Relaxed surfaces of NbB (Cmcm)

Miller indices refer to the conventional cell with roughly a = 3.3 Å, b = 8.7 Å, c = 3.2 Å. A slab's termination, or an adsorbate's site, needn't be the most stable one. Unless it was free, the lattice is the bulk crystal's, which may come from another functional.

A (111) slab with N added as an adsorbate (24 B, 1 N and 24 Nb atoms), relaxed in r2SCAN with the first 24 atoms held:
49
Lattice="-5.763 4.5188 0 -7.955 -4.5188 0 0 0 22.2578" pbc="T T F"
B -9.579 -0.186 6.264
B -5.006 -0.186 6.264
B -0.434 -0.186 6.264
Nb -11.874 0.471 6.356
Nb -7.302 0.471 6.356
Nb -2.729 0.471 6.356
Nb -8.381 -2.251 6.849
B -10.675 -1.506 6.847
B -6.103 -1.506 6.847
Nb -9.571 2.267 6.849
Nb -4.999 2.267 6.849
B -7.293 3.013 6.847
B -11.79 -0.795 8.352
B -7.217 -0.795 8.352
B -2.644 -0.795 8.352
Nb -9.502 -0.068 8.564
Nb -4.929 -0.068 8.564
Nb -0.356 -0.068 8.564
Nb -6.025 -2.82 8.978
Nb -7.215 1.698 8.978
Nb -2.642 1.698 8.978
B -8.308 -2.07 9.194
B -3.735 -2.07 9.194
B -4.925 2.449 9.194
B -9.415 -1.388 10.565
B -4.835 -1.422 10.575
B -6.047 3.133 10.551
Nb -7.102 -0.653 10.799
Nb -11.7 -0.643 10.773
Nb -2.578 -0.642 10.799
Nb -8.229 -3.382 11.182
Nb -9.393 1.087 11.177
Nb -4.843 1.167 11.192
B -5.934 -2.712 11.382
B -7.125 1.853 11.399
B -2.56 1.865 11.402
B -7.045 -1.998 12.861
Nb -9.317 -1.233 12.913
B -8.211 2.472 12.866
B -3.634 2.678 12.862
Nb -6.009 3.383 12.882
Nb -4.718 -1.388 12.959
Nb -11.617 0.572 13.397
Nb -6.937 0.583 13.402
Nb -2.543 0.623 13.384
B -8.146 -3.314 13.488
B -9.257 1.123 13.49
B -4.789 1.679 13.706
N -4.713 0.318 14.053

A (111) slab (24 B and 24 Nb atoms), relaxed in r2SCAN with the first 24 atoms held:
48
Lattice="-5.763 4.5188 0 -7.955 -4.5188 0 0 0 22.2578" pbc="T T F"
B -9.579 -0.186 6.264
B -5.006 -0.186 6.264
B -0.434 -0.186 6.264
Nb -11.874 0.471 6.356
Nb -7.302 0.471 6.356
Nb -2.729 0.471 6.356
Nb -8.381 -2.251 6.849
B -10.675 -1.506 6.847
B -6.103 -1.506 6.847
Nb -9.571 2.267 6.849
Nb -4.999 2.267 6.849
B -7.293 3.013 6.847
B -11.79 -0.795 8.352
B -7.217 -0.795 8.352
B -2.644 -0.795 8.352
Nb -9.502 -0.068 8.564
Nb -4.929 -0.068 8.564
Nb -0.356 -0.068 8.564
Nb -6.025 -2.82 8.978
Nb -7.215 1.698 8.978
Nb -2.642 1.698 8.978
B -8.308 -2.07 9.194
B -3.735 -2.07 9.194
B -4.925 2.449 9.194
B -9.417 -1.395 10.563
B -4.845 -1.395 10.563
B -6.035 3.123 10.563
Nb -11.701 -0.645 10.779
Nb -7.128 -0.645 10.78
Nb -2.555 -0.645 10.779
Nb -8.223 -3.397 11.194
Nb -9.414 1.122 11.194
Nb -4.841 1.122 11.194
B -5.935 -2.67 11.405
B -7.126 1.848 11.406
B -2.553 1.849 11.406
B -7.049 -1.959 12.91
Nb -9.344 -1.213 12.906
Nb -4.77 -1.213 12.905
B -8.238 2.558 12.908
B -3.666 2.559 12.908
Nb -5.962 3.306 12.905
Nb -11.614 0.585 13.404
Nb -7.04 0.584 13.405
Nb -2.468 0.583 13.403
B -8.145 -3.277 13.494
B -9.335 1.242 13.494
B -4.762 1.241 13.494
